Relaxed structures from a DFT study of interstitial Ta in B4C (Cm)

They can include metastable forms and reference structures, such as a clean host or a free molecule. Learned potentials proposed many of the starting structures, and made any amorphous part.

A periodic cell (B252C63Ta, charge +1), relaxed in r2SCAN with forces of up to 0.23 eV/Å left:
316
Lattice="1.4589 0 13.2618 -10.6971 -8.391 -4.4211 10.6971 -8.391 4.4211" pbc="T T T"
B -8.304 -9.295 -3.079
B -8.321 -7.5 -3.065
B -5.376 -9.774 -2.15
B -5.378 -7.023 -2.148
B -4.506 -11.201 -1.633
B -8.876 -8.389 -1.613
B -4.502 -5.6 -1.634
B -6.298 -11.194 -1.526
B -6.3 -5.598 -1.516
C -5.242 -8.4 -1.323
B -2.216 -11.192 -0.854
B -2.216 -5.61 -0.87
B -6.58 -8.383 -0.844
C -3.555 -11.196 -0.346
C -7.923 -8.384 -0.338
C -3.549 -5.599 -0.345
C -2.642 -13.997 -0.026
B -0.006 -11.21 0.003
B -4.369 -8.394 -0.004
C -2.646 -8.415 -0.026
C -2.654 -2.8 -0.038
B -0.007 -0.013 0.003
B 0.854 -15.36 0.537
B -3.489 -12.557 0.515
B 0.871 -12.641 0.53
B -3.508 -9.839 0.52
B 0.869 -9.777 0.523
B -7.868 -9.729 0.532
B 0.912 -7.066 0.451
B -7.876 -7.023 0.532
B -3.494 -6.96 0.521
B -3.515 -4.238 0.513
B 0.867 -4.187 0.493
B 0.872 -1.451 0.522
B -1.991 -13.1 1.344
B 2.38 -12.102 1.347
B -6.344 -10.261 1.336
B 2.378 -10.303 1.343
B -1.998 -9.317 1.338
B -1.985 -7.524 1.321
B -0.549 -6.57 1.317
B -6.363 -6.49 1.345
B 2.416 -6.519 1.285
B 2.396 -4.724 1.319
B -2.01 -3.716 1.335
B -2.029 -1.912 1.312
B -2.007 -14.898 1.35
B -0.572 -12.116 1.435
B -0.577 -10.302 1.431
B -4.936 -9.288 1.423
B -4.935 -7.477 1.432
B -0.577 -4.736 1.386
B -0.587 -15.891 1.455
B -0.59 -0.94 1.452
B 1.014 -7.09 2.181
B 0.969 -4.203 2.217
B 0.947 -15.359 2.281
B -3.425 -12.569 2.266
B 0.943 -12.623 2.277
B 5.319 -12.57 2.269
B -3.434 -9.825 2.269
B 0.937 -9.79 2.272
B 5.318 -9.819 2.264
B -7.763 -9.73 2.285
B -7.798 -7.004 2.28
B -3.41 -6.969 2.272
B 5.317 -6.974 2.263
B -3.448 -4.218 2.264
B 5.313 -4.231 2.269
B 0.954 -1.433 2.282
B 1.844 -5.645 2.743
B -2.566 -13.99 2.791
B 1.818 -11.202 2.792
B -2.552 -8.415 2.786
B 6.187 -8.394 2.78
B 0.01 -5.82 2.752
B -2.601 -2.765 2.753
B 0.017 -11.205 2.909
B -4.346 -8.391 2.902
B 4.393 -8.397 2.893
C 1.069 -13.997 3.109
C -3.294 -11.2 3.091
C 5.444 -11.193 3.089
C -7.663 -8.369 3.109
C 1.055 -8.408 3.076
C -3.291 -5.583 3.093
C 5.441 -5.602 3.097
C 1.063 -2.84 3.095
B -0.372 -2.299 3.208
B -0.276 -13.962 3.584
B -4.622 -11.192 3.596
B 4.101 -11.191 3.568
B -9.009 -8.376 3.587
B -0.292 -8.413 3.577
B 8.47 -8.385 3.555
B -4.629 -5.598 3.591
B 4.1 -5.612 3.577
C -1.62 -2.601 4.004
C -1.616 -13.979 4.08
C -5.958 -11.179 4.098
C 2.766 -11.194 4.08
C -1.632 -8.499 4.095
C 7.135 -8.388 4.068
C -0.714 -6.077 4.14
C -5.976 -5.594 4.083
C 2.754 -5.596 4.079
B 1.944 -13.986 4.428
C 3.677 -13.984 4.398
B -2.445 -11.218 4.426
C -0.705 -11.213 4.406
B 6.309 -11.188 4.408
B -6.799 -8.384 4.43
C -5.068 -8.39 4.4
B 1.929 -8.401 4.408
C 3.666 -8.394 4.384
B 6.321 -5.598 4.413
B -2.321 -5.51 4.359
Ta -0.087 -4.223 4.434
B 1.965 -2.772 4.425
C 3.692 -2.796 4.39
B 2.814 -12.548 4.947
B 2.808 -9.831 4.94
B 7.17 -9.743 4.924
B -1.584 -7.132 4.897
B 2.809 -6.968 4.941
B 7.184 -7.034 4.941
B -1.568 -12.635 4.953
B -5.927 -9.822 4.952
B -1.576 -9.814 4.953
B -5.927 -6.952 4.951
B 2.88 -4.224 4.96
B -1.977 -3.868 5
B 0.022 -6.443 5.688
B -0.051 -15.855 5.783
B 4.323 -13.081 5.763
B -0.056 -12.103 5.772
B 5.739 -12.094 5.844
B -0.056 -10.307 5.769
B 5.731 -10.271 5.84
B -4.419 -9.291 5.77
B 1.364 -9.311 5.848
B 4.312 -9.281 5.755
B -4.414 -7.487 5.768
B 1.367 -7.506 5.845
B 4.311 -7.48 5.765
B -2.98 -6.501 5.849
B 5.739 -6.499 5.845
B 5.772 -4.68 5.839
B 4.391 -3.663 5.752
B -0.051 -0.875 5.789
B 1.379 -14.887 5.865
B 1.373 -13.078 5.859
B -3.017 -12.115 5.857
B -3.012 -10.302 5.863
B -7.374 -9.299 5.859
B -7.374 -7.483 5.861
B -3.078 -4.66 5.871
B 1.4 -1.85 5.884
B 1.529 -3.64 6.004
B 0.365 -4.799 6.357
B -1.367 -4.12 6.644
B -1.496 -12.62 6.702
B 2.89 -12.557 6.696
B -5.858 -9.813 6.697
B -1.492 -9.778 6.697
B 2.881 -9.807 6.69
B 7.24 -9.748 6.673
B -5.858 -6.968 6.7
B -1.48 -7.006 6.682
B 7.248 -7.015 6.692
B 2.866 -6.942 6.694
B 3.029 -4.208 6.705
B 3.773 -13.978 7.214
B -0.618 -11.2 7.218
B -4.981 -8.392 7.217
B 3.748 -8.377 7.206
B 3.833 -2.764 7.212
B 1.974 -13.98 7.332
B -2.416 -11.198 7.329
B 6.316 -11.183 7.314
B -6.781 -8.398 7.328
B 1.955 -8.385 7.324
B -2.436 -5.608 7.304
B 6.326 -5.591 7.316
B 10.714 -8.363 7.366
B -0.66 -5.617 7.388
B 2.057 -2.733 7.371
C -1.359 -13.983 7.538
C -5.736 -11.193 7.513
C 3.011 -11.182 7.517
C -1.357 -8.388 7.511
C 7.381 -8.387 7.52
C -5.745 -5.595 7.524
C 2.899 -5.556 7.507
C -1.345 -2.771 7.526
B 1.381 -5.415 7.671
B 1.668 -11.186 7.995
B -2.698 -8.389 7.991
B 6.034 -8.381 7.997
C 0.331 -11.204 8.505
C -4.035 -8.399 8.507
C 4.696 -8.39 8.498
C 0.28 -5.664 8.646
C 1.248 -13.989 8.824
B -4.869 -11.197 8.836
C -3.137 -11.199 8.817
B 3.876 -11.187 8.839
C 5.605 -11.183 8.817
C -7.514 -8.411 8.828
B -0.494 -8.408 8.849
C 1.236 -8.401 8.824
C 9.996 -8.336 8.847
B -4.871 -5.6 8.842
C -3.141 -5.605 8.809
B 3.781 -5.598 8.822
C 5.578 -5.591 8.795
B -0.473 -2.793 8.848
C 1.273 -2.796 8.833
B -0.485 -13.992 8.85
B 8.238 -8.342 8.85
B 4.732 -7.016 9.346
B 0.392 -15.426 9.372
B -3.996 -12.635 9.359
B 0.383 -12.557 9.372
B 4.74 -12.627 9.369
B -3.992 -9.761 9.363
B 0.377 -9.843 9.365
B 4.745 -9.749 9.363
B 9.129 -9.725 9.373
B -3.993 -7.039 9.366
B 0.383 -6.991 9.419
B 9.127 -6.923 9.38
B 0.377 -4.255 9.383
B -3.994 -4.167 9.362
B 4.735 -4.172 9.351
B 0.396 -1.36 9.372
B 1.899 -14.89 10.191
B 1.889 -13.09 10.192
B -2.487 -12.104 10.185
B 6.212 -12.091 10.204
B -2.486 -10.306 10.183
B 6.256 -10.284 10.183
B 1.883 -9.309 10.182
B 1.886 -7.516 10.197
B -2.48 -6.508 10.186
B 6.248 -6.486 10.17
B -2.482 -4.699 10.18
B 6.251 -4.701 10.174
B 1.891 -3.697 10.194
B 1.899 -1.895 10.201
B -1.056 -14.905 10.278
B -1.06 -13.089 10.281
B 3.3 -12.096 10.277
B -5.434 -10.291 10.272
B 3.304 -10.284 10.275
B -1.066 -9.326 10.277
B 7.68 -9.275 10.285
B -1.068 -7.518 10.292
B 7.678 -7.458 10.28
B -5.436 -6.511 10.277
B 3.291 -6.512 10.269
B 3.296 -4.688 10.269
B -1.062 -3.698 10.274
B -1.054 -1.884 10.276
B 0.461 -15.416 11.12
B 0.454 -12.576 11.121
B 4.801 -12.608 11.123
B 0.451 -9.839 11.115
B 4.826 -9.766 11.111
B 9.207 -9.788 11.127
B 0.448 -7.008 11.134
B 4.824 -7.017 11.095
B 9.203 -6.951 11.127
B 0.454 -4.222 11.113
B 4.823 -4.176 11.099
B 0.458 -1.378 11.123
B 1.332 -13.996 11.637
B 5.696 -11.189 11.637
B 1.326 -8.425 11.632
B 10.083 -8.373 11.646
B 5.696 -5.597 11.618
B 1.327 -2.801 11.637
B -0.462 -13.997 11.749
B 3.898 -11.19 11.75
B 3.911 -5.596 11.719
B -0.467 -2.799 11.743
B -0.469 -8.422 11.754
B 8.284 -8.378 11.751
C 0.588 -11.21 11.946
C 4.977 -8.387 11.926
C 0.584 -5.607 11.916
B 3.61 -13.994 12.419
B 8.008 -11.197 12.428
B 3.631 -8.429 12.375
B 7.989 -5.589 12.416
B 3.616 -2.814 12.395
C 2.274 -14.009 12.935
C 6.661 -11.199 12.916
C 2.298 -8.44 12.895
C 11.042 -8.391 12.926
C 6.647 -5.6 12.909
C 2.281 -2.808 12.929
C 3.184 -11.205 13.241
B 5.842 -8.4 13.247
C 7.57 -8.394 13.235
B 1.471 -5.621 13.206
C 3.204 -5.614 13.197
B 6.711 -9.836 13.779
B 6.712 -6.961 13.773
B 8.217 -9.293 14.601
B 8.216 -7.495 14.602
B 5.26 -13.086 14.696
B 5.262 -9.31 14.682
B 5.279 -7.497 14.671
B 5.261 -3.716 14.688
C 11.284 -8.4 16.375

A periodic cell (B252C63Ta, charge -1), relaxed in r2SCAN with forces of up to 0.18 eV/Å left:
316
Lattice="1.4589 0 13.2618 -10.6971 -8.391 -4.4211 10.6971 -8.391 4.4211" pbc="T T T"
B -8.312 -9.304 -3.066
B -8.322 -7.505 -3.06
B -5.374 -9.768 -2.155
B -5.379 -7.017 -2.148
B -4.502 -11.194 -1.635
B -8.879 -8.398 -1.607
B -4.504 -5.596 -1.631
B -6.297 -11.189 -1.528
B -6.301 -5.595 -1.51
C -5.243 -8.397 -1.326
B -2.211 -5.611 -0.865
B -2.212 -11.178 -0.845
B -6.578 -8.382 -0.836
C -3.553 -11.194 -0.347
C -7.921 -8.384 -0.332
C -3.547 -5.597 -0.348
C -2.635 -13.993 -0.026
B -0.005 -11.199 0.013
B -4.367 -8.395 -0.006
C -2.643 -8.414 -0.032
C -2.649 -2.799 -0.038
B -0.006 -0.013 0.008
B 0.933 -7.065 0.438
B 0.857 -15.36 0.541
B -3.485 -12.553 0.515
B 0.868 -12.633 0.538
B -3.5 -9.833 0.521
B 0.867 -9.766 0.539
B -7.864 -9.735 0.533
B -7.87 -7.021 0.538
B -3.487 -6.963 0.517
B -3.513 -4.235 0.51
B 0.878 -4.185 0.494
B 0.866 -1.456 0.533
B -1.997 -14.892 1.35
B -1.985 -13.093 1.344
B -6.341 -10.262 1.335
B -1.99 -9.31 1.345
B -1.973 -7.525 1.32
B -0.526 -6.573 1.311
B 2.448 -6.508 1.255
B 2.411 -4.714 1.307
B -2.003 -3.718 1.336
B -2.022 -1.91 1.317
B -0.57 -12.104 1.442
B 2.376 -12.091 1.355
B -0.574 -10.29 1.443
B 2.37 -10.288 1.356
B -4.931 -9.288 1.421
B -4.93 -7.483 1.426
B -6.352 -6.491 1.354
B -0.567 -4.746 1.384
B -0.591 -0.935 1.448
B -0.583 -15.89 1.455
B 1.085 -7.117 2.151
B 0.975 -4.225 2.225
B 0.947 -15.361 2.286
B -3.42 -12.562 2.266
B 0.941 -12.611 2.284
B 5.316 -12.564 2.275
B -3.427 -9.812 2.271
B 0.924 -9.756 2.303
B 5.324 -9.814 2.259
B -7.763 -9.733 2.283
B -7.791 -7.002 2.286
B -3.407 -6.974 2.259
B 5.329 -6.971 2.26
B -3.455 -4.219 2.255
B 5.319 -4.224 2.267
B 0.932 -1.445 2.299
B 0.083 -5.827 2.731
B 1.888 -5.654 2.714
B -2.559 -13.984 2.79
B 1.813 -11.187 2.796
B -2.524 -8.404 2.799
B 6.196 -8.391 2.778
B -2.595 -2.777 2.756
B 0.017 -11.181 2.915
B -4.338 -8.383 2.896
B 4.402 -8.393 2.891
C -3.346 -5.59 3.032
C 1.074 -13.994 3.112
C -3.288 -11.194 3.091
C 5.445 -11.183 3.09
C -7.662 -8.371 3.11
C 1.038 -8.395 3.081
C 5.453 -5.598 3.093
C 1.044 -2.873 3.126
B -0.377 -2.397 3.292
B -0.27 -13.951 3.586
B -4.616 -11.175 3.593
B 4.102 -11.188 3.573
B -9.007 -8.38 3.583
B 8.477 -8.389 3.557
B 4.115 -5.613 3.583
B -0.268 -7.921 3.723
B -4.597 -5.563 3.718
C -1.635 -2.665 4.032
C -1.611 -13.975 4.081
C -5.954 -11.172 4.094
C 2.769 -11.195 4.083
C -1.642 -8.444 4.111
C 7.142 -8.387 4.07
C -5.988 -5.577 4.121
C 2.77 -5.602 4.077
C -0.372 -6.406 4.171
B 1.948 -13.984 4.432
C 3.681 -13.984 4.406
B -2.43 -11.195 4.426
C -0.698 -11.188 4.404
B 6.312 -11.184 4.408
B -6.8 -8.38 4.434
C -5.071 -8.38 4.401
B 1.934 -8.399 4.394
C 3.68 -8.395 4.384
B 6.33 -5.595 4.412
B -2.629 -5.502 4.448
Ta -0.128 -4.379 4.446
B 1.951 -2.789 4.446
C 3.691 -2.796 4.389
B -1.561 -12.619 4.95
B -1.566 -9.759 4.931
B 2.822 -9.826 4.938
B 7.178 -9.745 4.927
B -1.728 -7.026 4.878
B 2.829 -6.979 4.947
B 7.195 -7.031 4.941
B 2.819 -12.547 4.951
B -5.925 -9.815 4.952
B -5.947 -6.943 4.966
B 2.882 -4.228 4.96
B -1.998 -3.966 5.008
B 0.124 -6.452 5.741
B -0.046 -15.86 5.778
B 4.33 -13.082 5.77
B -0.051 -12.089 5.769
B 5.74 -12.088 5.838
B -0.05 -10.29 5.761
B 5.74 -10.273 5.838
B -4.42 -9.286 5.772
B 1.384 -9.312 5.848
B 4.33 -9.286 5.755
B -4.431 -7.488 5.773
B 4.336 -7.488 5.766
B -3.047 -6.459 5.84
B 5.753 -6.5 5.844
B 5.777 -4.679 5.838
B 4.389 -3.664 5.753
B -0.045 -0.881 5.784
B 1.384 -14.886 5.867
B 1.376 -13.075 5.862
B -3.007 -12.101 5.853
B -3.001 -10.286 5.856
B -7.375 -9.3 5.861
B -7.382 -7.485 5.869
B 1.421 -7.524 5.897
B -3.203 -4.676 5.891
B 1.406 -1.852 5.886
B 1.509 -3.646 5.987
B 0.393 -4.848 6.374
B -1.442 -6.98 6.646
B -1.353 -4.145 6.643
B -1.49 -12.61 6.697
B 2.897 -12.559 6.701
B -5.859 -9.81 6.698
B -1.485 -9.761 6.688
B 2.899 -9.811 6.691
B 7.246 -9.755 6.677
B -5.869 -6.966 6.709
B 2.915 -6.954 6.703
B 7.26 -7.012 6.692
B 3.025 -4.215 6.705
B 3.791 -13.976 7.228
B -0.615 -11.187 7.21
B -4.984 -8.388 7.22
B 3.782 -8.387 7.207
B 3.83 -2.769 7.21
B 1.982 -13.978 7.335
B -2.408 -11.185 7.322
B 6.315 -11.187 7.317
B -6.782 -8.399 7.336
B 1.992 -8.395 7.335
B 6.336 -5.588 7.314
B -2.458 -5.542 7.32
B 10.714 -8.373 7.361
B -0.748 -5.604 7.424
B 2.052 -2.744 7.364
C -1.35 -13.98 7.531
C -5.733 -11.191 7.513
C 3.013 -11.184 7.518
C -1.346 -8.374 7.499
C 7.392 -8.387 7.516
C -5.755 -5.586 7.531
C 2.926 -5.566 7.505
C -1.339 -2.777 7.513
B 1.392 -5.471 7.621
B 1.666 -11.174 7.983
B 6.05 -8.387 8.002
B -2.688 -8.35 7.957
C 0.333 -11.197 8.503
C -4.024 -8.386 8.5
C 4.716 -8.389 8.507
C 0.285 -5.655 8.629
B -0.481 -13.986 8.848
C 1.253 -13.984 8.826
B -4.86 -11.188 8.833
C -3.131 -11.188 8.811
C 5.587 -11.18 8.828
C -7.515 -8.413 8.835
B -0.492 -8.398 8.838
C 1.247 -8.396 8.824
B 8.249 -8.354 8.848
C 9.997 -8.349 8.841
C -3.153 -5.583 8.817
B 3.794 -5.592 8.819
C 5.59 -5.587 8.794
B -0.474 -2.796 8.84
C 1.273 -2.798 8.829
B 3.859 -11.177 8.851
B -4.883 -5.591 8.852
B 4.743 -7.011 9.346
B 4.748 -4.166 9.346
B 0.394 -15.421 9.371
B -3.988 -12.627 9.356
B 4.703 -12.611 9.391
B 0.384 -12.55 9.371
B 0.378 -9.834 9.362
B 9.131 -9.753 9.375
B -3.985 -9.747 9.356
B 4.743 -9.744 9.371
B -3.995 -7.026 9.364
B 0.385 -6.978 9.408
B 9.133 -6.926 9.375
B 0.384 -4.261 9.376
B -4.004 -4.159 9.37
B 0.398 -1.362 9.368
B 1.898 -14.885 10.195
B 1.884 -13.082 10.198
B -2.484 -12.096 10.182
B 6.175 -12.063 10.226
B -2.482 -10.296 10.179
B 6.243 -10.274 10.198
B 1.879 -9.297 10.182
B 1.887 -7.507 10.194
B -2.483 -6.496 10.185
B 6.258 -6.481 10.168
B -2.488 -4.693 10.185
B 6.264 -4.693 10.17
B 1.894 -3.696 10.189
B 1.9 -1.896 10.199
B -1.052 -14.9 10.275
B -1.059 -13.083 10.278
B 3.28 -12.074 10.29
B -5.429 -10.286 10.269
B 3.294 -10.265 10.282
B -1.063 -9.317 10.271
B 7.68 -9.279 10.287
B -1.066 -7.509 10.284
B 7.686 -7.46 10.277
B -5.44 -6.508 10.283
B 3.3 -6.506 10.265
B 3.306 -4.681 10.262
B -1.06 -3.697 10.271
B -1.05 -1.884 10.272
B 0.461 -15.411 11.12
B 0.452 -12.569 11.123
B 4.777 -12.59 11.139
B 0.451 -9.832 11.112
B 4.812 -9.75 11.121
B 9.212 -9.796 11.124
B 0.448 -7.001 11.128
B 4.833 -7.007 11.093
B 9.211 -6.953 11.122
B 0.456 -4.22 11.109
B 4.834 -4.17 11.093
B 0.461 -1.377 11.119
B 1.33 -13.991 11.641
B 1.325 -8.418 11.629
B 10.088 -8.375 11.641
B 5.707 -5.59 11.613
B 1.33 -2.8 11.635
B -0.462 -13.992 11.747
B 5.672 -11.169 11.653
B -0.468 -8.417 11.749
B 8.293 -8.381 11.748
B 3.92 -5.585 11.709
B -0.463 -2.798 11.74
B 3.884 -11.172 11.765
C 0.59 -11.202 11.948
C 4.982 -8.37 11.931
C 0.589 -5.602 11.917
B 3.605 -13.984 12.432
B 8.001 -11.242 12.38
B 3.634 -8.428 12.373
B 7.999 -5.577 12.405
B 3.619 -2.809 12.397
C 2.268 -14.004 12.942
C 6.664 -11.195 12.914
C 2.302 -8.442 12.885
C 11.045 -8.389 12.925
C 6.659 -5.593 12.906
C 2.283 -2.805 12.927
B 5.854 -8.395 13.245
C 7.582 -8.394 13.232
B 1.484 -5.621 13.203
C 3.219 -5.603 13.181
C 3.179 -11.194 13.253
B 6.719 -9.835 13.774
B 6.728 -6.957 13.769
B 8.225 -9.293 14.597
B 8.226 -7.493 14.6
B 5.252 -13.079 14.706
B 5.268 -9.304 14.679
B 5.298 -7.49 14.661
B 5.269 -3.707 14.681
C 11.288 -8.396 16.373

A periodic cell (B252C63Ta, charge -3), relaxed in r2SCAN with forces of up to 0.29 eV/Å left:
316
Lattice="1.4589 0 13.2618 -10.6971 -8.391 -4.4211 10.6971 -8.391 4.4211" pbc="T T T"
B -8.316 -9.286 -3.073
B -8.311 -7.485 -3.063
B -5.368 -9.764 -2.152
B -5.347 -7.007 -2.124
B -4.499 -11.188 -1.639
B -8.87 -8.392 -1.624
B -4.404 -5.593 -1.602
B -6.295 -11.185 -1.516
B -6.255 -5.592 -1.487
C -5.23 -8.395 -1.318
B -2.213 -11.169 -0.842
B -6.571 -8.383 -0.84
B -1.901 -5.335 -0.449
C -3.554 -11.185 -0.345
C -7.911 -8.38 -0.335
C -3.441 -5.545 -0.32
C -2.722 -2.743 -0.055
C -2.641 -13.983 -0.026
B -0.006 -11.196 0.01
B -4.354 -8.376 0.001
C -2.628 -8.388 -0.028
B 0.002 -0.008 0.017
B 0.874 -15.351 0.536
B 0.871 -12.631 0.534
B -3.502 -12.544 0.519
B -3.499 -9.821 0.524
B 0.864 -9.761 0.532
B -7.859 -9.738 0.536
B -7.863 -7.024 0.537
B 0.921 -7.045 0.461
B -3.46 -6.919 0.522
B -3.637 -4.215 0.508
B 0.801 -4.182 0.544
B 0.871 -1.448 0.545
B -0.884 -4.78 0.9
B 2.486 -6.511 1.233
B -2.099 -3.651 1.213
B -1.992 -14.887 1.343
B -1.993 -13.086 1.341
B 2.372 -10.291 1.348
B -1.988 -9.307 1.347
B 2.369 -4.667 1.307
B -2.023 -1.867 1.342
B -0.568 -15.88 1.445
B -0.571 -12.104 1.438
B 2.385 -12.098 1.356
B -6.358 -10.277 1.352
B -0.573 -10.291 1.443
B -4.938 -9.292 1.432
B -4.929 -7.478 1.425
B -1.947 -7.526 1.355
B -6.352 -6.485 1.363
B -0.508 -6.496 1.394
B -0.569 -0.916 1.45
B 1.182 -7.128 2.174
B 5.343 -6.97 2.248
B -3.512 -4.161 2.235
B 0.946 -15.366 2.285
B -3.431 -12.561 2.267
B 0.944 -12.617 2.281
B 5.343 -12.569 2.288
B -7.794 -9.754 2.282
B -3.431 -9.811 2.273
B 0.935 -9.771 2.295
B 5.319 -9.805 2.259
B -7.794 -7.012 2.287
B -3.426 -6.99 2.267
B 5.318 -4.215 2.262
B 0.966 -1.445 2.301
B 0.997 -4.212 2.401
B 2.072 -5.648 2.703
B -2.555 -13.983 2.784
B 1.813 -11.195 2.792
B -2.529 -8.412 2.81
B 6.202 -8.387 2.772
B -2.61 -2.74 2.79
B 0.016 -11.187 2.907
B -4.346 -8.384 2.905
B 4.405 -8.383 2.889
B 0.466 -5.886 3
C -3.395 -5.565 3.014
C 1.08 -13.992 3.112
C -3.305 -11.194 3.097
C 5.417 -11.171 3.08
C -7.669 -8.384 3.114
C 1.053 -8.43 3.075
C 5.484 -5.596 3.066
Ta -1.291 -4.879 3.145
C 1.143 -2.774 3.123
B -0.266 -13.985 3.578
B -4.645 -11.175 3.574
B 4.08 -11.187 3.567
B -9.018 -8.399 3.573
B 8.483 -8.396 3.578
B 4.167 -5.604 3.599
B -0.228 -3.128 3.584
B -0.255 -7.955 3.724
B -4.605 -5.561 3.739
C -1.607 -13.988 4.074
C -5.981 -11.179 4.086
C 2.755 -11.195 4.093
C -1.652 -8.445 4.112
C 7.139 -8.371 4.068
C -5.994 -5.59 4.131
C 2.852 -5.606 4.122
C -1.661 -2.764 4.075
C -0.228 -6.48 4.235
B 1.951 -13.987 4.432
C 3.69 -13.98 4.416
B -2.437 -11.202 4.425
C -0.703 -11.192 4.398
B 6.252 -11.148 4.415
B -6.808 -8.386 4.439
C -5.077 -8.387 4.414
B 1.921 -8.396 4.405
C 3.675 -8.392 4.394
B 6.326 -5.588 4.409
B 1.963 -2.769 4.429
C 3.692 -2.79 4.411
B -2.789 -5.533 4.577
B -1.561 -12.63 4.943
B -1.578 -9.76 4.93
B 2.808 -9.821 4.941
B 7.168 -9.728 4.927
B -1.676 -7.009 4.863
B 7.194 -7.021 4.939
B 2.809 -12.549 4.96
B -5.939 -9.824 4.958
B -5.948 -6.954 4.979
B 2.821 -6.976 4.957
B 2.808 -4.225 4.952
B -1.782 -4.055 5.087
B -0.149 -4.573 5.745
B -0.046 -15.881 5.763
B 4.311 -13.073 5.785
B -0.055 -12.095 5.764
B 5.682 -12.04 5.844
B -0.058 -10.293 5.759
B 5.715 -10.243 5.846
B -4.435 -9.302 5.785
B 4.316 -9.282 5.764
B -4.447 -7.509 5.812
B 4.332 -7.499 5.771
B 0.025 -6.474 5.796
B 5.749 -6.501 5.846
B 5.747 -4.682 5.847
B 4.323 -3.689 5.771
B -0.046 -0.898 5.757
B 1.382 -14.897 5.862
B 1.369 -13.084 5.864
B -3.003 -12.111 5.853
B -3.008 -10.298 5.859
B -7.386 -9.302 5.865
B 1.372 -9.303 5.858
B -7.386 -7.488 5.873
B 1.398 -7.497 5.935
B -3.062 -6.512 5.92
B 1.339 -3.666 5.858
B 1.389 -1.863 5.86
B -3.139 -4.644 6.012
B -1.489 -12.618 6.692
B 2.882 -12.568 6.711
B -5.878 -9.82 6.708
B -1.491 -9.773 6.684
B 2.898 -9.822 6.694
B 7.227 -9.734 6.685
B -5.878 -6.974 6.722
B -1.505 -7.005 6.674
B 2.914 -6.984 6.705
B 7.265 -7.008 6.688
B 2.878 -4.215 6.693
B -1.553 -4.125 6.748
B 3.782 -13.981 7.239
B -0.619 -11.196 7.204
B -5.005 -8.401 7.237
B 3.782 -8.405 7.216
B -0.633 -5.57 7.169
B 3.768 -2.791 7.216
B 1.974 -13.989 7.335
B -2.41 -11.193 7.321
B 6.299 -11.155 7.327
B -6.796 -8.399 7.341
B 1.997 -8.417 7.334
B 10.726 -8.408 7.333
B 6.345 -5.59 7.312
B 1.972 -2.783 7.327
B -2.448 -5.588 7.362
C -1.345 -13.991 7.521
C -5.745 -11.198 7.523
C 3.015 -11.191 7.53
C -1.358 -8.402 7.507
C 7.394 -8.371 7.52
C 3.014 -5.598 7.515
C -5.749 -5.594 7.553
C -1.369 -2.741 7.564
B 1.647 -5.607 7.932
B 1.667 -11.185 7.988
B -2.698 -8.354 7.967
B 6.055 -8.398 8.001
C 0.33 -11.205 8.495
C -4.032 -8.383 8.509
C 4.721 -8.403 8.511
C 0.324 -5.592 8.474
B -0.483 -13.992 8.843
C 1.248 -13.991 8.826
B -4.859 -11.18 8.835
C -3.129 -11.186 8.809
C 5.594 -11.181 8.844
C -7.508 -8.394 8.829
B -0.489 -8.405 8.818
C 1.254 -8.415 8.801
B 8.268 -8.389 8.844
C 10.006 -8.397 8.819
C -3.129 -5.602 8.846
B 3.884 -5.592 8.83
C 5.625 -5.592 8.802
B -0.48 -2.785 8.85
C 1.252 -2.788 8.819
B 3.87 -11.188 8.861
B -4.862 -5.597 8.867
B 9.138 -9.832 9.347
B 0.388 -6.973 9.325
B 0.39 -15.427 9.368
B -3.997 -12.621 9.356
B 0.381 -12.555 9.367
B 4.727 -12.62 9.406
B 0.382 -9.838 9.35
B 4.746 -9.754 9.384
B -3.981 -9.745 9.36
B -3.984 -7.028 9.388
B 4.766 -7.029 9.354
B 9.143 -6.956 9.361
B -3.992 -4.166 9.386
B 0.387 -4.237 9.353
B 4.767 -4.158 9.355
B 0.393 -1.359 9.371
B 1.892 -14.889 10.197
B 1.883 -13.086 10.195
B -2.486 -12.089 10.176
B -2.477 -10.29 10.174
B 6.249 -10.282 10.213
B 1.884 -9.303 10.17
B 1.891 -7.51 10.157
B -2.46 -6.497 10.196
B 6.278 -6.492 10.169
B -2.465 -4.694 10.193
B 6.276 -4.697 10.172
B 1.897 -3.696 10.181
B 1.893 -1.897 10.194
B -1.053 -14.902 10.272
B -1.064 -13.083 10.272
B 3.289 -12.088 10.296
B 6.198 -12.067 10.266
B -5.428 -10.269 10.27
B 3.296 -10.275 10.285
B -1.056 -9.308 10.258
B 7.693 -9.295 10.279
B -1.052 -7.496 10.253
B 7.699 -7.477 10.271
B -5.419 -6.502 10.302
B 3.32 -6.509 10.255
B 3.323 -4.685 10.26
B -1.05 -3.706 10.265
B -1.05 -1.889 10.274
B 0.456 -15.414 11.12
B 0.448 -12.566 11.117
B 0.453 -9.821 11.102
B 4.81 -9.754 11.13
B 9.214 -9.805 11.111
B 0.452 -6.983 11.058
B 4.843 -7.013 11.096
B 9.215 -6.966 11.109
B 0.465 -4.248 11.101
B 4.843 -4.172 11.099
B 0.458 -1.382 11.123
B 4.784 -12.598 11.155
B 1.324 -13.989 11.638
B 1.331 -8.404 11.603
B 10.089 -8.387 11.624
B 5.719 -5.594 11.61
B 1.329 -2.807 11.635
B -0.468 -13.989 11.744
B 5.66 -11.171 11.672
B -0.458 -8.389 11.727
B 8.3 -8.39 11.734
B 3.935 -5.591 11.716
B -0.483 -2.804 11.736
B 3.878 -11.175 11.767
C 0.628 -5.659 11.814
C 0.587 -11.194 11.943
C 4.976 -8.375 11.936
B 7.982 -11.221 12.416
B 3.63 -8.401 12.405
B 8.005 -5.584 12.397
B 3.611 -2.826 12.442
B 3.609 -13.991 12.451
C 2.264 -13.992 12.931
C 6.64 -11.199 12.934
C 2.289 -8.427 12.886
C 11.037 -8.391 12.92
C 6.667 -5.59 12.904
C 2.272 -2.803 12.934
B 1.539 -5.644 13.086
B 5.866 -8.398 13.24
C 7.59 -8.404 13.222
C 3.265 -5.609 13.194
C 3.179 -11.193 13.251
B 6.716 -9.837 13.779
B 6.741 -6.963 13.758
B 8.227 -9.298 14.595
B 5.317 -7.487 14.644
B 8.233 -7.501 14.59
B 5.274 -13.086 14.722
B 5.27 -9.294 14.678
B 5.253 -3.685 14.678
C 11.287 -8.396 16.375
